Relaxed structures: Pnma HfSi(110) on R-3m Ti5Al2C3(0001)

2 cells of HfSi(110) on 10 of Ti5Al2C3(0001), with [001] along [10-10]; the film is strained by +1.6% and −2.1% in the plane and +0.3% along its normal. The learned potential PET-MAD placed the film on the substrate, for up to three pairs of terminations. DFT then relaxed up to 6 Å on each side of the interface, with the rest of the substrate held and the rest of the film rigid, and the same atoms of each slab alone.

The interface (20 Al, 30 C, 28 Hf, 28 Si and 50 Ti atoms), relaxed in r2SCAN+rVV10:
156
Lattice="0 5.3017 0 -15.3047 0 0 0 0 40.32" pbc="T T F"
Al -13.769 0.882 7.04
Al -10.708 0.882 7.04
Al -7.647 0.882 7.04
Al -4.586 0.882 7.04
Al -1.525 0.882 7.04
Al -15.299 3.533 7.04
Al -12.238 3.533 7.04
Al -9.177 3.533 7.04
Al -6.116 3.533 7.04
Al -3.055 3.533 7.04
Ti -12.243 -0.001 9.269
Ti -9.182 -0.001 9.269
Ti -6.121 -0.001 9.269
Ti -3.06 -0.001 9.269
Ti 0.001 -0.001 9.269
Ti -13.773 2.65 9.269
Ti -10.712 2.65 9.269
Ti -7.652 2.65 9.269
Ti -4.59 2.65 9.269
Ti -1.53 2.65 9.269
C -12.243 1.766 10.43
C -9.182 1.766 10.43
C -6.121 1.766 10.43
C -3.06 1.766 10.43
C 0.001 1.766 10.43
C -13.773 4.417 10.43
C -10.712 4.417 10.43
C -7.651 4.417 10.43
C -4.59 4.417 10.43
C -1.529 4.417 10.43
Ti -13.773 0.883 11.573
Ti -10.712 0.883 11.573
Ti -7.652 0.883 11.573
Ti -4.591 0.883 11.573
Ti -1.53 0.883 11.573
Ti -12.243 3.534 11.573
Ti -9.182 3.534 11.573
Ti -6.121 3.534 11.573
Ti -3.06 3.534 11.573
Ti 0.001 3.534 11.573
Al -12.244 0 13.822
Al -9.183 0 13.822
Al -6.122 0 13.822
Al -3.061 0 13.822
Al 0 0 13.822
Al -13.774 2.651 13.822
Al -10.713 2.651 13.822
Al -7.652 2.651 13.822
Al -4.591 2.651 13.822
Al -1.53 2.651 13.822
Ti -13.774 0.884 16.106
Ti -10.713 0.884 16.106
Ti -7.652 0.884 16.106
Ti -4.591 0.884 16.106
Ti -1.53 0.884 16.106
Ti -12.244 3.534 16.106
Ti -9.183 3.534 16.106
Ti -6.122 3.534 16.106
Ti -3.061 3.534 16.106
Ti 0 3.534 16.106
C -15.296 1.773 17.181
C -12.246 1.77 17.191
C -9.184 1.769 17.186
C -6.123 1.764 17.183
C -3.063 1.771 17.172
C -13.771 4.421 17.191
C -10.718 4.421 17.187
C -7.649 4.416 17.184
C -4.595 4.415 17.174
C -1.524 4.424 17.169
Ti -3.075 0.006 18.441
Ti -1.525 2.66 18.437
Ti -15.278 0.006 18.47
Ti -7.637 2.645 18.473
Ti -4.596 2.643 18.467
Ti -13.77 2.663 18.505
Ti -10.724 2.664 18.474
Ti -12.256 5.301 18.506
Ti -9.183 5.288 18.461
Ti -6.114 5.294 18.485
C -10.726 0.884 19.745
C -1.528 0.912 19.68
C -3.071 3.526 19.707
C -13.783 0.882 19.841
C -7.611 0.858 19.76
C -4.59 0.878 19.763
C -12.271 3.549 19.805
C -9.178 3.543 19.768
C -6.101 3.509 19.804
C -15.287 3.554 19.77
Ti -9.165 1.712 20.741
Ti -1.554 4.469 20.704
Ti -3.052 1.755 20.813
Ti -0.05 1.793 20.841
Ti -7.652 4.395 20.841
Ti -4.538 4.403 20.832
Ti -12.224 1.782 20.872
Ti -6.077 1.763 20.892
Ti -10.726 4.449 20.868
Ti -13.807 4.436 20.991
Si -8.843 0.303 22.901
Si -0.938 0.386 22.892
Si -4.474 2.809 22.965
Hf -9.496 3.06 23.021
Hf -1.785 3.075 23.002
Si -12.132 3.153 23.078
Hf -3.636 0.303 23.661
Hf -11.398 0.463 23.71
Hf -14.26 1.771 24.131
Hf -6.656 1.663 24.153
Si -5.898 4.32 24.462
Si -13.617 4.436 24.469
Si -1.486 1.635 25.028
Si -9.152 1.661 25.059
Hf -8.408 4.319 25.411
Hf -0.772 4.304 25.436
Hf -11.355 3.013 25.816
Hf -3.716 2.978 25.78
Si -10.611 0.267 26.288
Si -2.962 0.26 26.279
Si -6.242 2.953 26.539
Si -13.895 2.975 26.554
Hf -5.492 0.336 26.952
Hf -13.146 0.365 26.955
Hf -8.386 1.65 27.545
Hf -0.744 1.657 27.537
Si -7.628 4.386 27.95
Si -15.275 4.394 27.952
Si -10.977 1.726 28.221
Si -3.324 1.726 28.221
Hf -10.217 4.312 28.625
Hf -2.564 4.312 28.625
Hf -13.115 3.01 29.176
Hf -5.463 3.01 29.176
Si -12.359 0.315 29.585
Si -4.707 0.315 29.585
Si -8.014 2.94 29.819
Si -0.361 2.94 29.819
Hf -14.897 0.372 30.298
Hf -7.245 0.372 30.298
Hf -10.158 1.659 30.775
Hf -2.505 1.659 30.775
Si -9.402 4.348 31.168
Si -1.75 4.348 31.168
Si -12.66 1.712 31.678
Si -5.008 1.712 31.678
Hf -11.933 4.328 31.894
Hf -4.28 4.328 31.894
Hf -14.882 3.023 32.341
Hf -7.229 3.023 32.341
Si -14.082 0.29 32.987
Si -6.43 0.29 32.987
Si -9.785 3.102 33.225
Si -2.132 3.102 33.225
Hf -9.014 0.434 33.321
Hf -1.362 0.434 33.321

The strained slab of Pnma HfSi(110) alone (28 Hf and 28 Si atoms), relaxed in r2SCAN+rVV10:
56
Lattice="0 5.3017 0 -15.3047 0 0 0 0 24" pbc="T T F"
Hf -9.475 3.101 6.74
Hf -1.822 3.101 6.74
Si -8.651 0.475 6.829
Si -0.998 0.475 6.829
Si -12.033 2.94 7.056
Si -4.381 2.94 7.056
Hf -11.219 0.396 7.703
Hf -3.566 0.396 7.703
Hf -14.185 1.692 8.171
Hf -6.532 1.692 8.171
Si -13.447 4.385 8.378
Si -5.795 4.385 8.378
Si -9.066 1.716 8.891
Si -1.413 1.716 8.891
Hf -8.306 4.329 9.274
Hf -0.654 4.329 9.274
Hf -11.229 3.035 9.77
Hf -3.576 3.035 9.77
Si -10.466 0.317 10.232
Si -2.814 0.317 10.232
Si -13.769 2.99 10.489
Si -6.116 2.99 10.489
Hf -13.019 0.373 10.905
Hf -5.367 0.373 10.905
Hf -8.279 1.701 11.433
Hf -0.627 1.701 11.433
Si -15.167 4.424 11.856
Si -7.514 4.424 11.856
Si -10.855 1.755 12.148
Si -3.203 1.755 12.148
Hf -10.095 4.341 12.552
Hf -2.443 4.341 12.552
Hf -12.993 3.04 13.104
Hf -5.341 3.04 13.104
Si -12.237 0.344 13.512
Si -4.585 0.344 13.512
Si -7.892 2.97 13.746
Si -0.24 2.97 13.746
Hf -14.776 0.402 14.225
Hf -7.123 0.402 14.225
Hf -10.036 1.688 14.702
Hf -2.384 1.688 14.702
Si -9.28 4.377 15.095
Si -1.628 4.377 15.095
Si -12.538 1.741 15.605
Si -4.886 1.741 15.605
Hf -11.811 4.357 15.821
Hf -4.159 4.357 15.821
Hf -14.76 3.052 16.268
Hf -7.108 3.052 16.268
Si -13.961 0.319 16.914
Si -6.309 0.319 16.914
Hf -8.893 0.464 17.248
Hf -1.241 0.464 17.248
Si -9.663 3.132 17.152
Si -2.011 3.132 17.152

The interface (20 Al, 30 C, 28 Hf, 28 Si and 50 Ti atoms), relaxed in r2SCAN+rVV10:
156
Lattice="0 5.3017 0 -15.3047 0 0 0 0 40.32" pbc="T T F"
Al -13.769 0.882 6.758
Al -10.708 0.882 6.758
Al -7.647 0.882 6.758
Al -4.586 0.882 6.758
Al -1.525 0.882 6.758
Al -15.299 3.533 6.758
Al -12.238 3.533 6.758
Al -9.177 3.533 6.758
Al -6.116 3.533 6.758
Al -3.055 3.533 6.758
Ti -12.243 -0.001 8.987
Ti -9.182 -0.001 8.987
Ti -6.121 -0.001 8.987
Ti -3.06 -0.001 8.987
Ti 0.001 -0.001 8.987
Ti -13.773 2.65 8.987
Ti -10.712 2.65 8.987
Ti -7.652 2.65 8.987
Ti -4.59 2.65 8.987
Ti -1.53 2.65 8.987
C -12.243 1.766 10.148
C -9.182 1.766 10.148
C -6.121 1.766 10.148
C -3.06 1.766 10.148
C 0.001 1.766 10.148
C -13.773 4.417 10.148
C -10.712 4.417 10.148
C -7.651 4.417 10.148
C -4.59 4.417 10.148
C -1.529 4.417 10.148
Ti -13.773 0.883 11.291
Ti -10.712 0.883 11.291
Ti -7.652 0.883 11.291
Ti -4.591 0.883 11.291
Ti -1.53 0.883 11.291
Ti -12.243 3.534 11.291
Ti -9.182 3.534 11.291
Ti -6.121 3.534 11.291
Ti -3.06 3.534 11.291
Ti 0.001 3.534 11.291
Al -12.244 0 13.54
Al -9.183 0 13.54
Al -6.122 0 13.54
Al -3.061 0 13.54
Al 0 0 13.54
Al -13.774 2.651 13.54
Al -10.713 2.651 13.54
Al -7.652 2.651 13.54
Al -4.591 2.651 13.54
Al -1.53 2.651 13.54
Ti -13.774 0.884 15.823
Ti -10.713 0.884 15.823
Ti -7.652 0.884 15.823
Ti -4.591 0.884 15.823
Ti -1.53 0.884 15.823
Ti -12.244 3.534 15.823
Ti -9.183 3.534 15.823
Ti -6.122 3.534 15.823
Ti -3.061 3.534 15.823
Ti 0 3.534 15.823
C -12.245 1.769 16.9
C -9.188 1.772 16.892
C -6.122 1.774 16.881
C -3.051 1.767 16.903
C -0.005 1.766 16.915
C -13.779 4.419 16.908
C -10.713 4.421 16.899
C -7.657 4.422 16.883
C -4.582 4.421 16.891
C -1.53 4.417 16.915
Ti -6.12 0.019 18.149
Ti -9.188 0.003 18.188
Ti -3.047 0.005 18.197
Ti -4.585 2.642 18.168
Ti -1.523 2.635 18.237
Ti -13.787 2.653 18.193
Ti -10.703 2.659 18.197
Ti -7.659 2.658 18.165
Ti -12.242 5.296 18.178
Ti -0.012 5.3 18.226
C -7.663 0.908 19.41
C -4.603 0.899 19.435
C -6.121 3.531 19.395
C -13.785 0.892 19.48
C -10.666 0.868 19.5
C -12.215 3.544 19.453
C -3.057 3.513 19.512
C -0.022 3.518 19.53
C -9.192 3.555 19.509
C -1.535 0.879 19.599
Ti -12.223 1.742 20.471
Ti -6.155 1.787 20.529
Ti -13.761 4.404 20.533
Ti -7.603 4.447 20.466
Ti -4.637 4.412 20.457
Ti -3.15 1.747 20.595
Ti -9.132 1.796 20.578
Ti -10.722 4.444 20.646
Ti -1.558 4.408 20.624
Ti -15.242 1.763 20.708
Si -7.789 0.641 22.517
Si -13.207 2.843 22.477
Si -4.744 2.861 22.516
Hf -12.548 0.159 22.987
Hf -5.192 0.237 23.074
Hf -7.555 3.282 23.165
Hf -0.155 4.118 23.34
Si -14.825 1.404 23.576
Si -10.373 3.836 23.636
Si -2.827 4.114 23.664
Hf -2.065 1.455 24.287
Hf -9.652 1.271 24.361
Hf -12.524 2.689 25.031
Hf -4.838 2.735 25.13
Si -11.736 0.063 25.415
Si -4.071 0.122 25.41
Si -15.125 2.771 25.61
Si -7.44 2.69 25.655
Hf -6.667 0.037 26.024
Hf -14.348 0.066 26.05
Hf -9.61 3.992 26.493
Hf -1.971 4.054 26.529
Si -8.848 1.277 26.971
Si -1.218 1.342 26.957
Si -12.159 3.985 27.323
Si -4.507 4.028 27.35
Hf -11.398 1.394 27.722
Hf -3.752 1.42 27.738
Hf -14.352 2.737 28.229
Hf -6.7 2.737 28.229
Si -13.574 0.154 28.647
Si -5.922 0.154 28.647
Si -9.252 2.81 28.919
Si -1.6 2.81 28.919
Hf -8.477 0.086 29.376
Hf -0.824 0.086 29.376
Hf -11.4 4.088 29.887
Hf -3.748 4.088 29.887
Si -10.633 1.399 30.277
Si -2.98 1.399 30.277
Si -13.961 4.031 30.559
Si -6.309 4.031 30.559
Hf -13.182 1.453 30.999
Hf -5.53 1.453 30.999
Hf -8.421 2.724 31.445
Hf -0.768 2.724 31.445
Si -7.654 0.105 32.078
Si -0.002 0.105 32.078
Si -10.883 2.744 32.42
Si -3.23 2.744 32.42
Hf -10.257 0.062 32.522
Hf -2.605 0.062 32.522
Hf -13.088 4.069 33.02
Hf -5.436 4.069 33.02
Si -12.427 1.413 33.644
Si -4.775 1.413 33.644

The strained slab of Pnma HfSi(110) alone (28 Hf and 28 Si atoms), relaxed in r2SCAN+rVV10:
56
Lattice="0 5.3017 0 -15.3047 0 0 0 0 25.6" pbc="T T F"
Si -13.255 2.698 7.119
Si -5.603 2.698 7.119
Hf -12.591 0.051 7.739
Hf -4.939 0.051 7.739
Hf -7.759 4.053 8.229
Hf -0.106 4.053 8.229
Si -14.809 1.361 8.309
Si -7.156 1.361 8.308
Si -10.358 4.014 8.675
Si -2.706 4.014 8.675
Hf -9.597 1.4 9.309
Hf -1.944 1.4 9.309
Hf -12.508 2.688 9.746
Hf -4.856 2.688 9.746
Si -11.726 0.112 10.193
Si -4.073 0.112 10.193
Si -15.06 2.74 10.476
Si -7.408 2.74 10.476
Hf -14.293 0.058 10.876
Hf -6.641 0.058 10.876
Hf -9.568 4.05 11.378
Hf -1.915 4.05 11.378
Si -8.795 1.326 11.846
Si -1.143 1.326 11.846
Si -12.127 3.984 12.115
Si -4.475 3.984 12.115
Hf -11.361 1.4 12.527
Hf -3.709 1.4 12.527
Hf -14.303 2.733 13.057
Hf -6.651 2.733 13.057
Si -13.525 0.15 13.475
Si -5.873 0.15 13.475
Si -9.203 2.806 13.747
Si -1.55 2.806 13.747
Hf -8.427 0.082 14.204
Hf -0.775 0.082 14.204
Hf -11.351 4.084 14.715
Hf -3.699 4.084 14.715
Si -10.583 1.395 15.105
Si -2.931 1.395 15.105
Si -13.911 4.027 15.387
Si -6.259 4.027 15.387
Hf -13.133 1.448 15.827
Hf -5.481 1.448 15.827
Hf -8.371 2.72 16.272
Hf -0.719 2.72 16.272
Si -15.257 0.101 16.906
Si -7.605 0.101 16.906
Si -10.833 2.74 17.248
Si -3.181 2.74 17.248
Hf -10.208 0.058 17.349
Hf -2.556 0.058 17.349
Hf -13.039 4.065 17.848
Hf -5.387 4.065 17.848
Si -12.378 1.409 18.472
Si -4.725 1.409 18.472

The interface (20 Al, 30 C, 28 Hf, 28 Si and 50 Ti atoms), relaxed in r2SCAN+rVV10:
156
Lattice="0 5.3017 0 -15.3047 0 0 0 0 40.32" pbc="T T F"
Ti -12.245 1.768 7.152
Ti -9.184 1.768 7.152
Ti -6.123 1.768 7.152
Ti -3.062 1.768 7.152
Ti -0.001 1.768 7.152
Ti -13.776 4.419 7.152
Ti -10.715 4.419 7.152
Ti -7.654 4.419 7.152
Ti -4.593 4.419 7.152
Ti -1.532 4.419 7.152
C -12.244 0 8.197
C -9.183 0 8.197
C -6.122 0 8.197
C -3.061 0 8.197
C 0 0 8.197
C -13.774 2.651 8.197
C -10.713 2.651 8.197
C -7.652 2.651 8.197
C -4.591 2.651 8.197
C -1.531 2.651 8.197
Ti -13.776 0.885 9.516
Ti -10.715 0.885 9.516
Ti -7.654 0.885 9.516
Ti -4.593 0.885 9.516
Ti -1.532 0.885 9.516
Ti -12.245 3.536 9.516
Ti -9.185 3.536 9.516
Ti -6.124 3.536 9.516
Ti -3.063 3.536 9.516
Ti -0.002 3.536 9.516
C -12.243 1.767 10.796
C -9.182 1.767 10.796
C -6.121 1.767 10.796
C -3.06 1.767 10.796
C 0.001 1.767 10.796
C -13.773 4.418 10.796
C -10.712 4.418 10.796
C -7.651 4.418 10.796
C -4.59 4.418 10.796
C -1.529 4.418 10.796
Ti -12.244 0 11.871
Ti -9.183 0 11.871
Ti -6.122 0 11.871
Ti -3.061 0 11.871
Ti 0 0 11.871
Ti -13.774 2.651 11.871
Ti -10.713 2.651 11.871
Ti -7.652 2.651 11.871
Ti -4.591 2.651 11.871
Ti -1.53 2.651 11.871
Al -13.774 0.884 14.154
Al -10.713 0.884 14.154
Al -7.652 0.884 14.154
Al -4.591 0.884 14.154
Al -1.53 0.884 14.154
Al -12.244 3.534 14.154
Al -9.183 3.534 14.154
Al -6.122 3.534 14.154
Al -3.061 3.534 14.154
Al 0 3.534 14.154
Ti -9.183 0.017 16.414
Ti -6.119 0.005 16.422
Ti -13.772 2.622 16.427
Ti -1.513 2.636 16.416
Ti -10.725 2.679 16.423
Ti -7.636 2.702 16.419
Ti -4.591 2.676 16.413
Ti -12.237 5.285 16.425
Ti -3.047 5.295 16.406
Ti 0 5.278 16.42
C -9.177 1.823 17.534
C -6.116 1.808 17.544
C -3.053 1.77 17.534
C -0.001 1.732 17.569
C -12.243 1.756 17.564
C -13.769 4.364 17.575
C -10.725 4.437 17.585
C -7.639 4.446 17.586
C -4.58 4.423 17.568
C -1.515 4.409 17.567
Ti -7.665 0.948 18.646
Ti -4.582 0.902 18.635
Ti -13.77 0.799 18.67
Ti -10.671 0.94 18.688
Ti -1.565 0.875 18.73
Ti -15.303 3.494 18.718
Ti -3.019 3.532 18.689
Ti -9.194 3.591 18.71
Ti -12.264 3.498 18.77
Ti -6.084 3.564 18.824
Al -11.871 0.083 20.779
Al -6.238 0.485 20.817
Al -14.009 2.115 20.907
Al -4.219 2.479 20.865
Al -7.763 2.717 20.884
Al -0.267 5.226 20.921
Al -9.06 0.199 21.004
Al -3.447 5.068 20.995
Al -1.465 2.501 21.124
Al -10.813 2.735 21.16
Hf -13.369 4.084 22.634
Hf -5.816 3.852 22.707
Si -4.874 1.111 22.9
Si -12.519 1.356 22.9
Si -8.471 3.888 23.041
Si -0.716 3.995 23.121
Hf -7.574 1.248 23.546
Hf -15.22 1.393 23.595
Hf -2.875 2.686 24.051
Hf -10.541 2.669 24.218
Si -9.831 0.066 24.43
Si -2.162 0.092 24.43
Si -5.415 2.624 24.886
Si -13.083 2.736 24.875
Hf -12.325 0.025 25.299
Hf -4.672 5.253 25.306
Hf -7.602 3.967 25.712
Hf -15.252 4.017 25.754
Si -6.855 1.245 26.18
Si -14.498 1.294 26.177
Si -2.49 3.939 26.457
Si -10.135 3.978 26.491
Hf -1.735 1.34 26.882
Hf -9.39 1.351 26.888
Hf -4.65 2.647 27.421
Hf -12.304 2.675 27.416
Si -3.878 0.082 27.849
Si -11.534 0.102 27.858
Si -14.878 2.724 28.127
Si -7.226 2.724 28.127
Hf -14.119 0.009 28.531
Hf -6.466 0.009 28.531
Hf -9.364 4.009 29.083
Hf -1.712 4.009 29.083
Si -8.608 1.314 29.491
Si -0.956 1.314 29.491
Si -11.916 3.939 29.725
Si -4.263 3.939 29.725
Hf -11.147 1.371 30.204
Hf -3.494 1.371 30.204
Hf -14.06 2.657 30.681
Hf -6.407 2.657 30.681
Si -13.304 0.045 31.074
Si -5.652 0.045 31.074
Si -8.909 2.71 31.584
Si -1.257 2.71 31.584
Hf -8.182 0.025 31.801
Hf -0.53 0.025 31.801
Hf -11.131 4.021 32.248
Hf -3.479 4.021 32.248
Si -10.332 1.288 32.893
Si -2.68 1.288 32.893
Si -13.686 4.101 33.131
Si -6.034 4.101 33.131
Hf -12.916 1.433 33.228
Hf -5.264 1.433 33.228
